Relaxed structures from a DFT study of these cases, among others:
- the reaction Al(C2H5)* + F* + C2H6(g) → Al(C2H5)2* + HF(g) at a top Al atom (originally bonded to 3 F and 3 O) on fluorinated α-Al2O3(0001), with 10.2 F per nm²
- the reaction Al(C2H5)2* + F* → Al vacancy + AlF(C2H5)2(g) at a top Al atom (originally bonded to 3 F and 3 O) on fluorinated α-Al2O3(0001), with 10.2 F per nm²
- the reaction Al* + 3 F* → Al vacancy + AlF3(g) at a top Al atom (originally bonded to 3 F and 3 O) on fluorinated α-Al2O3(0001), with 10.2 F per nm²
- the reaction Al* + 3 F* + 2 C2H6(g) → Al vacancy + AlF(C2H5)2(g) + 2 HF(g) at a top Al atom (originally bonded to 3 F and 3 O) on fluorinated α-Al2O3(0001), with 10.2 F per nm²
- gaseous AlF(C2H5)2
- the reaction Al(C2H5)* + F* + Zn(C2H5)2(g) → Al(C2H5)2* + ZnF(C2H5)(g) at a top Al atom (originally bonded to 3 F and 3 O) on fluorinated α-Al2O3(0001), with 10.2 F per nm²
- the reaction Al* + 3 F* + 2 Zn(C2H5)2(g) → Al vacancy + AlF(C2H5)2(g) + 2 ZnF(C2H5)(g) at a top Al atom (originally bonded to 3 F and 3 O) on fluorinated α-Al2O3(0001), with 10.2 F per nm²
- a top Al atom (originally bonded to 3 F and 3 O) carrying 1 C2H5 (the surface has 1 F fewer) on fluorinated α-Al2O3(0001), with 10.2 F per nm²

They can include metastable forms and reference structures, such as a clean host or a free molecule. Learned potentials proposed many of the starting structures, and made any amorphous part.

A slab (Al56C4F26H10O70), relaxed in r2SCAN+rVV10 with the first 42 atoms held:
166
Lattice="12.5758 0 0 -6.2879 10.891 0 0 0 30" pbc="T T F"
F 8.126 1.446 6.001
F 3.639 3.002 6.001
F -0.848 4.56 6
F 7.23 6.113 6.001
F 2.74 7.672 6
F -1.755 9.225 6
F 6.331 10.783 6
Al 0.031 0.167 7.603
Al 8.114 1.724 7.604
Al 3.624 3.28 7.603
Al -0.867 4.836 7.604
Al 7.217 6.391 7.604
Al 2.726 7.947 7.604
Al -1.766 9.503 7.603
F 8.436 0.029 8.319
F 3.944 1.584 8.319
F -0.547 3.14 8.318
F 7.538 4.697 8.318
F 3.046 6.253 8.318
F -1.445 7.808 8.318
F 6.639 9.364 8.318
O 11.106 0.622 8.385
O 1.325 1.072 8.357
O 6.614 2.178 8.385
O 9.409 2.628 8.357
O 2.123 3.734 8.385
O 4.918 4.184 8.357
O -2.368 5.29 8.385
O 0.427 5.74 8.357
O 5.716 6.846 8.385
O -4.065 7.295 8.357
O 1.225 8.402 8.385
O 4.02 8.852 8.357
O -3.267 9.957 8.384
O -0.472 10.407 8.357
Al 5.508 1.033 9.221
Al 1.017 2.589 9.221
Al 9.102 4.145 9.221
Al 4.61 5.701 9.221
Al 0.118 7.257 9.221
Al -4.372 8.813 9.221
Al 3.712 10.369 9.221
Al 2.663 0.468 9.547
Al 10.747 2.024 9.54
Al 6.254 3.579 9.543
Al 1.762 5.137 9.542
Al -2.724 6.696 9.539
Al 5.357 8.251 9.54
Al 0.864 9.806 9.545
O 4.284 0.115 10.481
O 6.81 0.528 10.489
O 9.611 0.899 10.462
O -0.201 1.664 10.468
O 2.325 2.078 10.497
O 5.114 2.456 10.475
O 7.88 3.22 10.466
O 10.407 3.637 10.485
O 0.627 4.008 10.465
O 3.393 4.775 10.472
O 5.913 5.192 10.489
O 8.715 5.569 10.457
O -1.101 6.333 10.465
O 1.423 6.747 10.485
O 4.219 7.123 10.463
O 6.984 7.893 10.462
O -3.067 8.307 10.488
O -0.274 8.678 10.467
O 2.492 9.445 10.464
O 5.017 9.86 10.485
O -4.763 10.235 10.468
Al 0.015 0.007 11.298
Al 8.103 1.56 11.298
Al 3.607 3.122 11.296
Al -0.881 4.677 11.292
Al 7.207 6.241 11.28
Al 2.706 7.791 11.291
Al -1.784 9.345 11.309
Al 5.368 1.02 11.846
Al 0.876 2.571 11.825
Al 8.98 4.137 11.805
Al 4.477 5.706 11.815
Al -0.02 7.257 11.819
Al -4.502 8.819 11.824
Al 3.575 10.364 11.818
O 8.351 0.139 12.639
O 11.148 0.513 12.621
O 6.64 2.078 12.634
O 9.174 2.486 12.639
O 2.156 3.633 12.619
O 7.474 4.828 12.62
O -2.324 5.18 12.623
O 0.196 5.595 12.642
O 2.965 6.363 12.639
O 5.763 6.743 12.617
O 8.288 7.158 12.643
O 1.273 8.291 12.622
O 3.796 8.707 12.642
O 6.556 9.474 12.649
O -3.219 9.848 12.64
O -0.699 10.251 12.648
O 1.105 0.925 12.659
O 3.884 1.71 12.723
O -0.636 3.246 12.653
O 4.693 4.036 12.666
O -1.529 7.912 12.654
Al 6.359 3.717 13.503
Al 10.785 2.117 13.573
Al 1.813 5.254 13.558
Al -2.663 6.79 13.576
Al 5.415 8.354 13.576
Al 0.933 9.898 13.58
Al 2.759 0.553 13.651
Al 12.457 0.01 13.884
Al 7.913 1.539 13.908
Al 3.405 3.129 13.89
Al -1.03 4.663 13.887
Al 7.072 6.249 13.873
Al 2.58 7.78 13.884
Al -1.918 9.332 13.913
O 6.866 0.373 14.726
O 2.322 1.986 14.74
O 7.634 3.09 14.722
O 10.431 3.529 14.732
O 3.142 4.654 14.746
O 5.966 5.085 14.694
O 1.463 6.642 14.714
O -3.04 8.178 14.741
O 5.055 9.76 14.729
F 9.519 1.018 14.791
O -0.455 1.517 14.758
F 0.528 4.124 14.811
F 8.622 5.675 14.798
O -1.334 6.176 14.759
F 4.147 7.223 14.791
O 6.752 7.747 14.753
F -0.353 8.74 14.813
O 2.281 9.283 14.76
F -4.852 10.349 14.816
O -2.221 10.813 14.809
H 4.792 2.824 15.169
Al 0.819 2.432 15.519
Al 8.925 3.98 15.495
Al 4.469 5.519 15.491
Al -0.032 7.065 15.519
Al -4.536 8.652 15.517
Al 3.553 10.216 15.507
Al 5.46 0.499 15.881
C 5.06 2.412 16.206
H 5.916 3.043 16.456
F 0.76 2.676 17.129
F 8.837 4.199 17.107
F 4.481 5.805 17.097
F 0.018 7.155 17.144
F -4.657 8.903 17.122
F 3.528 10.511 17.11
H 3.188 1.789 17.168
C 3.95 2.564 17.242
H 3.446 3.532 17.271
H -2.071 8.818 17.411
H 0.328 9.671 17.375
C -0.517 10.358 17.507
C -1.709 9.591 18.093
H 4.427 2.444 18.218
H 6.134 0.186 18.255
H -2.56 10.245 18.299
H -1.455 9.081 19.025

A slab (Al56C4F26H10O70), relaxed in r2SCAN+rVV10 with the first 42 atoms held:
166
Lattice="12.5758 0 0 -6.2879 10.891 0 0 0 30" pbc="T T F"
F 8.126 1.446 6.001
F 3.639 3.002 6.001
F -0.848 4.56 6
F 7.23 6.113 6.001
F 2.74 7.672 6
F -1.755 9.225 6
F 6.331 10.783 6
Al 0.031 0.167 7.603
Al 8.114 1.724 7.604
Al 3.624 3.28 7.603
Al -0.867 4.836 7.604
Al 7.217 6.391 7.604
Al 2.726 7.947 7.604
Al -1.766 9.503 7.603
F 8.436 0.029 8.319
F 3.944 1.584 8.319
F -0.547 3.14 8.318
F 7.538 4.697 8.318
F 3.046 6.253 8.318
F -1.445 7.808 8.318
F 6.639 9.364 8.318
O 11.106 0.622 8.385
O 1.325 1.072 8.357
O 6.614 2.178 8.385
O 9.409 2.628 8.357
O 2.123 3.734 8.385
O 4.918 4.184 8.357
O -2.368 5.29 8.385
O 0.427 5.74 8.357
O 5.716 6.846 8.385
O -4.065 7.295 8.357
O 1.225 8.402 8.385
O 4.02 8.852 8.357
O -3.267 9.957 8.384
O -0.472 10.407 8.357
Al 5.508 1.033 9.221
Al 1.017 2.589 9.221
Al 9.102 4.145 9.221
Al 4.61 5.701 9.221
Al 0.118 7.257 9.221
Al -4.372 8.813 9.221
Al 3.712 10.369 9.221
Al 2.664 0.473 9.543
Al 10.743 2.023 9.547
Al 6.255 3.579 9.547
Al 1.766 5.135 9.539
Al -2.729 6.691 9.541
Al 5.359 8.251 9.54
Al 0.867 9.811 9.541
O 4.287 0.111 10.46
O 6.817 0.524 10.49
O 9.607 0.898 10.475
O -0.201 1.664 10.472
O 2.322 2.085 10.49
O 5.119 2.455 10.469
O 7.882 3.222 10.473
O 10.406 3.635 10.487
O 0.629 4.013 10.47
O 3.386 4.786 10.458
O 5.918 5.2 10.479
O 8.715 5.566 10.472
O -1.099 6.326 10.469
O 1.421 6.748 10.489
O 4.221 7.128 10.467
O 6.985 7.89 10.467
O -3.066 8.304 10.483
O -0.269 8.675 10.462
O 2.492 9.445 10.47
O 5.017 9.862 10.49
O -4.763 10.235 10.465
Al 0.017 0.012 11.299
Al 8.093 1.568 11.327
Al 3.613 3.13 11.306
Al -0.884 4.666 11.287
Al 7.2 6.228 11.293
Al 2.709 7.791 11.285
Al -1.779 9.351 11.273
Al 5.374 1.035 11.838
Al 0.899 2.574 11.826
Al 8.953 4.131 11.832
Al 4.482 5.704 11.811
Al -0.011 7.25 11.803
Al -4.51 8.814 11.812
Al 3.578 10.371 11.821
O 11.153 0.513 12.635
O 3.864 1.693 12.649
O 6.672 2.057 12.636
O 2.176 3.619 12.634
O 4.69 4.072 12.611
O -2.318 5.176 12.636
O 2.965 6.366 12.65
O 5.764 6.75 12.627
O 8.287 7.154 12.641
O -1.529 7.898 12.636
O 1.275 8.282 12.63
O -3.228 9.848 12.621
O -0.701 10.254 12.629
O 8.359 0.133 12.672
O 1.11 0.924 12.666
O 9.188 2.483 12.657
O -0.622 3.247 12.651
O 7.446 4.805 12.663
O 0.208 5.604 12.67
O 3.8 8.712 12.651
O 6.562 9.477 12.654
Al -2.677 6.781 13.548
Al 2.775 0.576 13.627
Al 10.797 2.12 13.573
Al 6.281 3.667 13.629
Al 1.851 5.213 13.563
Al 5.432 8.354 13.581
Al 0.928 9.91 13.574
Al -1.937 9.346 13.844
Al 12.469 0.012 13.889
Al 3.524 3.107 13.914
Al -1.004 4.653 13.879
Al 7.069 6.233 13.882
Al 2.606 7.782 13.868
Al 7.891 1.535 13.957
O 2.375 1.981 14.745
F 5.085 2.741 14.675
O 10.47 3.528 14.739
O -2.992 8.168 14.724
F -0.324 8.753 14.675
O 5.064 9.761 14.739
O 6.843 0.35 14.791
F 9.523 1.003 14.832
O -0.426 1.522 14.771
O 7.684 3.088 14.774
F 0.556 4.13 14.804
O 3.163 4.643 14.755
O 5.978 5.132 14.758
F 8.654 5.688 14.79
O -1.317 6.164 14.794
O 1.498 6.637 14.766
F 4.154 7.236 14.802
O 6.782 7.758 14.759
O 2.269 9.262 14.777
F -4.849 10.339 14.838
O -2.219 10.79 14.796
Al -0.028 7.146 15.346
Al 0.874 2.433 15.503
Al 8.969 3.994 15.502
Al 4.462 5.527 15.516
Al -4.489 8.654 15.495
Al 3.553 10.205 15.499
Al 5.42 0.297 15.992
H 0.798 8.058 16.828
H 4.107 2.307 16.923
H 6.374 3.38 16.916
H -1.064 7.589 16.884
F 0.833 2.75 17.107
F 9.035 4.333 17.102
F 4.353 5.83 17.119
F -4.401 8.845 17.118
F 3.474 10.386 17.124
C 4.978 1.736 17.267
C -0.212 8.192 17.301
C -0.6 9.674 17.343
C 6.075 2.708 17.722
H -1.539 9.712 17.909
H 6.982 2.187 18.045
H 0.132 10.146 18.013
H 4.608 1.205 18.155
H -0.067 7.704 18.269
H 5.755 3.336 18.557

A slab (Al56C4F26H10O70), relaxed in r2SCAN+rVV10 with the first 42 atoms held:
166
Lattice="12.5758 0 0 -6.2879 10.891 0 0 0 30" pbc="T T F"
F 8.126 1.446 6.001
F 3.639 3.002 6.001
F -0.848 4.56 6
F 7.23 6.113 6.001
F 2.74 7.672 6
F -1.755 9.225 6
F 6.331 10.783 6
Al 0.031 0.167 7.603
Al 8.114 1.724 7.604
Al 3.624 3.28 7.603
Al -0.867 4.836 7.604
Al 7.217 6.391 7.604
Al 2.726 7.947 7.604
Al -1.766 9.503 7.603
F 8.436 0.029 8.319
F 3.944 1.584 8.319
F -0.547 3.14 8.318
F 7.538 4.697 8.318
F 3.046 6.253 8.318
F -1.445 7.808 8.318
F 6.639 9.364 8.318
O 11.106 0.622 8.385
O 1.325 1.072 8.357
O 6.614 2.178 8.385
O 9.409 2.628 8.357
O 2.123 3.734 8.385
O 4.918 4.184 8.357
O -2.368 5.29 8.385
O 0.427 5.74 8.357
O 5.716 6.846 8.385
O -4.065 7.295 8.357
O 1.225 8.402 8.385
O 4.02 8.852 8.357
O -3.267 9.957 8.384
O -0.472 10.407 8.357
Al 5.508 1.033 9.221
Al 1.017 2.589 9.221
Al 9.102 4.145 9.221
Al 4.61 5.701 9.221
Al 0.118 7.257 9.221
Al -4.372 8.813 9.221
Al 3.712 10.369 9.221
Al 2.663 0.468 9.547
Al 10.747 2.024 9.54
Al 6.254 3.579 9.543
Al 1.762 5.137 9.542
Al -2.724 6.696 9.539
Al 5.357 8.251 9.54
Al 0.864 9.806 9.545
O 4.284 0.115 10.481
O 6.81 0.528 10.489
O 9.611 0.899 10.462
O -0.201 1.664 10.468
O 2.325 2.078 10.497
O 5.114 2.456 10.475
O 7.88 3.22 10.466
O 10.407 3.637 10.485
O 0.627 4.008 10.465
O 3.392 4.775 10.472
O 5.913 5.192 10.489
O 8.715 5.569 10.457
O -1.101 6.333 10.465
O 1.423 6.747 10.485
O 4.219 7.123 10.462
O 6.984 7.893 10.462
O -3.067 8.307 10.488
O -0.274 8.678 10.467
O 2.492 9.445 10.464
O 5.017 9.86 10.485
O -4.762 10.235 10.468
Al 0.015 0.007 11.298
Al 8.103 1.56 11.298
Al 3.607 3.122 11.296
Al -0.881 4.677 11.292
Al 7.207 6.242 11.28
Al 2.706 7.791 11.291
Al -1.784 9.345 11.309
Al 5.367 1.02 11.846
Al 0.876 2.571 11.825
Al 8.98 4.137 11.805
Al 4.477 5.706 11.815
Al -0.02 7.257 11.819
Al -4.502 8.819 11.824
Al 3.576 10.365 11.818
O 8.351 0.139 12.639
O 11.149 0.513 12.621
O 6.641 2.078 12.635
O 9.174 2.486 12.639
O 2.156 3.633 12.618
O 7.474 4.827 12.619
O -2.324 5.18 12.622
O 0.196 5.595 12.642
O 2.965 6.363 12.639
O 5.763 6.743 12.616
O 8.288 7.158 12.642
O 1.273 8.291 12.622
O 3.796 8.707 12.642
O 6.557 9.474 12.649
O -3.219 9.848 12.64
O -0.699 10.251 12.649
O 1.105 0.925 12.66
O 3.884 1.71 12.722
O -0.636 3.246 12.653
O 4.693 4.036 12.665
O -1.529 7.912 12.654
Al 6.359 3.717 13.504
Al 10.785 2.117 13.574
Al 1.813 5.254 13.558
Al -2.664 6.79 13.576
Al 5.416 8.354 13.576
Al 0.933 9.898 13.58
Al 2.759 0.553 13.651
Al 12.457 0.01 13.884
Al 7.914 1.539 13.909
Al 3.405 3.129 13.889
Al -1.03 4.663 13.887
Al 7.072 6.248 13.872
Al 2.58 7.78 13.885
Al -1.918 9.332 13.913
O 6.867 0.373 14.726
O 2.322 1.986 14.739
O 7.635 3.09 14.723
O 10.431 3.529 14.732
O 3.142 4.654 14.745
O 5.966 5.085 14.694
O 1.462 6.642 14.714
O -3.041 8.178 14.74
O 5.056 9.76 14.729
F 9.52 1.018 14.791
O -0.454 1.517 14.759
F 0.528 4.123 14.812
F 8.622 5.676 14.796
O -1.334 6.175 14.759
F 4.146 7.222 14.792
O 6.752 7.747 14.752
F -0.354 8.74 14.815
O 2.281 9.283 14.76
F -4.852 10.349 14.817
O -2.22 10.814 14.81
H 4.79 2.812 15.163
Al 0.82 2.431 15.52
Al 8.926 3.983 15.495
Al 4.469 5.519 15.491
Al -0.033 7.064 15.519
Al -4.537 8.651 15.517
Al 3.553 10.216 15.507
Al 5.462 0.499 15.882
C 5.059 2.411 16.205
H 5.91 3.049 16.452
F 0.764 2.675 17.13
F 8.841 4.212 17.106
F 4.484 5.801 17.097
F 0.014 7.15 17.144
F -4.661 8.897 17.123
F 3.527 10.509 17.11
H 3.199 1.77 17.179
C 3.946 2.561 17.238
H 3.422 3.519 17.248
H -2.068 8.807 17.381
H 0.329 9.673 17.379
C -0.522 10.353 17.507
C -1.715 9.574 18.075
H 4.425 2.472 18.217
H 6.116 0.178 18.264
H -2.571 10.221 18.282
H -1.467 9.053 19.003

A slab (Al56C4F26H10O70), relaxed in r2SCAN+rVV10 with the first 42 atoms held:
166
Lattice="12.5758 0 0 -6.2879 10.891 0 0 0 30" pbc="T T F"
F 8.126 1.446 6.001
F 3.639 3.002 6.001
F -0.848 4.56 6
F 7.23 6.113 6.001
F 2.74 7.672 6
F -1.755 9.225 6
F 6.331 10.783 6
Al 0.031 0.167 7.603
Al 8.114 1.724 7.604
Al 3.624 3.28 7.603
Al -0.867 4.836 7.604
Al 7.217 6.391 7.604
Al 2.726 7.947 7.604
Al -1.766 9.503 7.603
F 8.436 0.029 8.319
F 3.944 1.584 8.319
F -0.547 3.14 8.318
F 7.538 4.697 8.318
F 3.046 6.253 8.318
F -1.445 7.808 8.318
F 6.639 9.364 8.318
O 11.106 0.622 8.385
O 1.325 1.072 8.357
O 6.614 2.178 8.385
O 9.409 2.628 8.357
O 2.123 3.734 8.385
O 4.918 4.184 8.357
O -2.368 5.29 8.385
O 0.427 5.74 8.357
O 5.716 6.846 8.385
O -4.065 7.295 8.357
O 1.225 8.402 8.385
O 4.02 8.852 8.357
O -3.267 9.957 8.384
O -0.472 10.407 8.357
Al 5.508 1.033 9.221
Al 1.017 2.589 9.221
Al 9.102 4.145 9.221
Al 4.61 5.701 9.221
Al 0.118 7.257 9.221
Al -4.372 8.813 9.221
Al 3.712 10.369 9.221
Al 2.664 0.473 9.543
Al 10.743 2.023 9.548
Al 6.255 3.579 9.547
Al 1.767 5.135 9.539
Al -2.729 6.691 9.541
Al 5.359 8.251 9.54
Al 0.867 9.811 9.541
O 4.287 0.111 10.46
O 6.816 0.524 10.49
O 9.606 0.898 10.475
O -0.201 1.665 10.472
O 2.322 2.085 10.49
O 5.119 2.455 10.469
O 7.882 3.222 10.473
O 10.406 3.635 10.487
O 0.629 4.013 10.47
O 3.386 4.786 10.458
O 5.918 5.2 10.479
O 8.715 5.566 10.472
O -1.099 6.326 10.469
O 1.421 6.748 10.489
O 4.22 7.128 10.467
O 6.985 7.89 10.467
O -3.066 8.304 10.483
O -0.269 8.675 10.462
O 2.491 9.445 10.47
O 5.017 9.862 10.489
O -4.763 10.235 10.465
Al 0.017 0.011 11.298
Al 8.092 1.568 11.327
Al 3.613 3.13 11.306
Al -0.884 4.666 11.288
Al 7.2 6.228 11.293
Al 2.709 7.792 11.285
Al -1.779 9.351 11.274
Al 5.374 1.034 11.837
Al 0.9 2.574 11.826
Al 8.953 4.131 11.832
Al 4.482 5.704 11.811
Al -0.011 7.25 11.804
Al -4.51 8.814 11.812
Al 3.577 10.371 11.821
O 11.153 0.513 12.634
O 3.864 1.693 12.648
O 6.672 2.057 12.636
O 2.176 3.619 12.635
O 4.689 4.073 12.611
O -2.318 5.176 12.636
O 5.764 6.75 12.626
O 8.288 7.154 12.641
O -1.53 7.898 12.637
O 1.275 8.282 12.63
O -3.229 9.848 12.621
O -0.701 10.254 12.629
O 8.358 0.133 12.672
O 1.11 0.924 12.665
O 9.188 2.483 12.657
O -0.621 3.247 12.651
O 7.446 4.805 12.663
O 0.208 5.604 12.671
O 2.965 6.366 12.65
O 3.8 8.712 12.651
O 6.561 9.476 12.653
Al -2.677 6.781 13.548
Al 2.775 0.576 13.626
Al 10.797 2.12 13.572
Al 6.281 3.667 13.628
Al 1.852 5.214 13.564
Al 5.432 8.354 13.58
Al 0.928 9.91 13.574
Al -1.938 9.346 13.845
Al 12.468 0.012 13.888
Al 3.524 3.107 13.914
Al -1.004 4.652 13.88
Al 7.069 6.234 13.881
Al 2.606 7.782 13.868
Al 7.891 1.534 13.956
O 2.375 1.98 14.745
F 5.085 2.741 14.674
O 10.469 3.528 14.739
O -2.994 8.168 14.725
F -0.324 8.753 14.675
O 5.063 9.76 14.738
O 6.843 0.35 14.791
F 9.522 1.003 14.832
O -0.428 1.52 14.769
O 7.683 3.087 14.773
F 0.556 4.127 14.808
O 3.164 4.644 14.757
O 5.978 5.132 14.757
F 8.654 5.687 14.79
O -1.317 6.163 14.794
O 1.498 6.638 14.766
F 4.154 7.236 14.802
O 6.782 7.758 14.759
O 2.269 9.262 14.777
F -4.85 10.34 14.836
O -2.219 10.791 14.796
Al -0.029 7.146 15.347
Al 0.873 2.428 15.504
Al 8.968 3.993 15.503
Al 4.464 5.528 15.516
Al -4.491 8.656 15.495
Al 3.552 10.205 15.498
Al 5.42 0.299 15.992
H 0.797 8.063 16.826
H 4.106 2.308 16.916
H 6.378 3.379 16.916
H -1.063 7.589 16.886
F 0.833 2.723 17.112
F 9.034 4.33 17.102
F 4.362 5.835 17.119
F -4.41 8.856 17.117
F 3.474 10.389 17.123
C 4.976 1.739 17.265
C -0.212 8.194 17.302
C -0.601 9.676 17.344
C 6.068 2.714 17.724
H -1.541 9.713 17.908
H 0.13 10.147 18.016
H 6.971 2.196 18.063
H 4.602 1.209 18.153
H -0.063 7.707 18.269
H 5.738 3.351 18.549

A slab (Al56C4F26H10O70), relaxed in r2SCAN+rVV10 with the first 42 atoms held:
166
Lattice="12.5758 0 0 -6.2879 10.891 0 0 0 30" pbc="T T F"
F 8.126 1.446 6.001
F 3.639 3.002 6.001
F -0.848 4.56 6
F 7.23 6.113 6.001
F 2.74 7.672 6
F -1.755 9.225 6
F 6.331 10.783 6
Al 0.031 0.167 7.603
Al 8.114 1.724 7.604
Al 3.624 3.28 7.603
Al -0.867 4.836 7.604
Al 7.217 6.391 7.604
Al 2.726 7.947 7.604
Al -1.766 9.503 7.603
F 8.436 0.029 8.319
F 3.944 1.584 8.319
F -0.547 3.14 8.318
F 7.538 4.697 8.318
F 3.046 6.253 8.318
F -1.445 7.808 8.318
F 6.639 9.364 8.318
O 11.106 0.622 8.385
O 1.325 1.072 8.357
O 6.614 2.178 8.385
O 9.409 2.628 8.357
O 2.123 3.734 8.385
O 4.918 4.184 8.357
O -2.368 5.29 8.385
O 0.427 5.74 8.357
O 5.716 6.846 8.385
O -4.065 7.295 8.357
O 1.225 8.402 8.385
O 4.02 8.852 8.357
O -3.267 9.957 8.384
O -0.472 10.407 8.357
Al 5.508 1.033 9.221
Al 1.017 2.589 9.221
Al 9.102 4.145 9.221
Al 4.61 5.701 9.221
Al 0.118 7.257 9.221
Al -4.372 8.813 9.221
Al 3.712 10.369 9.221
Al 2.662 0.473 9.547
Al 10.751 2.025 9.54
Al 6.247 3.58 9.55
Al 1.77 5.136 9.537
Al -2.731 6.692 9.541
Al 5.364 8.252 9.542
Al 0.868 9.808 9.538
O 4.296 0.111 10.468
O 6.816 0.519 10.485
O 9.609 0.903 10.467
O -0.21 1.67 10.461
O 2.323 2.088 10.482
O 5.115 2.453 10.481
O 7.876 3.226 10.47
O 10.4 3.64 10.485
O 0.629 4.017 10.46
O 3.388 4.784 10.462
O 5.922 5.194 10.488
O 8.707 5.566 10.476
O -1.097 6.332 10.464
O 1.426 6.753 10.489
O 4.227 7.127 10.468
O 6.991 7.885 10.468
O -3.063 8.296 10.484
O -0.266 8.684 10.47
O 2.497 9.443 10.471
O 5.014 9.868 10.489
O -4.759 10.235 10.465
Al 0.019 0.017 11.315
Al 8.089 1.568 11.271
Al 3.597 3.123 11.321
Al -0.884 4.67 11.276
Al 7.196 6.235 11.308
Al 2.722 7.787 11.292
Al -1.789 9.351 11.283
Al 0.888 2.593 11.814
Al 8.958 4.153 11.825
Al 4.483 5.692 11.814
Al 0.002 7.248 11.801
Al -4.497 8.817 11.824
Al 3.602 10.367 11.811
Al 5.343 1.044 11.857
O 8.37 0.128 12.647
O 1.079 0.96 12.62
O 6.67 2.052 12.643
O 9.186 2.497 12.646
O -0.629 3.256 12.636
O 2.173 3.624 12.633
O 4.688 4.056 12.621
O -2.323 5.2 12.629
O 0.216 5.601 12.643
O 5.773 6.73 12.624
O -1.487 7.924 12.641
O 1.288 8.287 12.626
O 6.549 9.471 12.608
O -3.179 9.843 12.599
O 11.143 0.501 12.664
O 3.832 1.665 12.684
O 7.467 4.786 12.715
O 2.976 6.369 12.652
O 8.305 7.14 12.664
O 3.804 8.71 12.668
O -0.68 10.279 12.686
Al 0.947 9.872 13.516
Al 10.815 2.106 13.587
Al 6.245 3.653 13.647
Al 1.85 5.226 13.573
Al -2.631 6.828 13.554
Al 5.46 8.354 13.561
Al 2.614 0.533 13.659
Al 8.004 1.577 13.834
Al -0.981 4.691 13.848
Al 3.511 3.088 13.927
Al 7.074 6.231 13.91
Al 2.604 7.776 13.895
Al -1.894 9.349 13.865
Al 6.263 10.881 13.951
F 6.915 0.377 14.658
F 5.064 2.731 14.719
O 10.497 3.567 14.693
O 1.469 6.655 14.729
O 6.778 7.761 14.736
O -2.984 8.212 14.717
O -4.782 10.412 14.746
F -2.232 10.828 14.732
O -0.453 1.53 14.775
O 2.377 2.006 14.78
O 7.637 3.034 14.826
F 0.554 4.128 14.802
O 3.161 4.647 14.757
O 5.973 5.119 14.766
O -1.318 6.189 14.757
F 4.131 7.229 14.847
F -0.329 8.833 14.809
O 2.266 9.303 14.782
O 5.079 9.741 14.751
O 9.38 1.122 14.982
F 8.61 5.624 15.004
Al 3.577 10.305 15.341
Al 8.989 3.937 15.421
Al -4.524 8.8 15.425
Al 0.859 2.415 15.507
Al 4.456 5.529 15.514
Al -0.034 7.123 15.48
H 5.404 1.321 16.568
Al 8.752 1.507 16.691
F 3.532 10.875 17.027
F 0.666 2.707 17.114
F 4.47 5.723 17.142
F -0.061 7.336 17.104
F -4.497 8.72 17.076
H -2.401 4.171 17.153
C 9.364 3.444 17.374
C 5.833 1.586 17.531
H 0.84 10.749 17.53
H 5.866 2.678 17.575
C 7.209 0.938 17.707
H 10.042 2.75 17.915
H 7.748 4.846 17.863
H 5.14 1.25 18.305
C 8.359 4.083 18.353
H 7.535 1.009 18.756
H 7.669 3.346 18.757
H 8.876 4.564 19.182
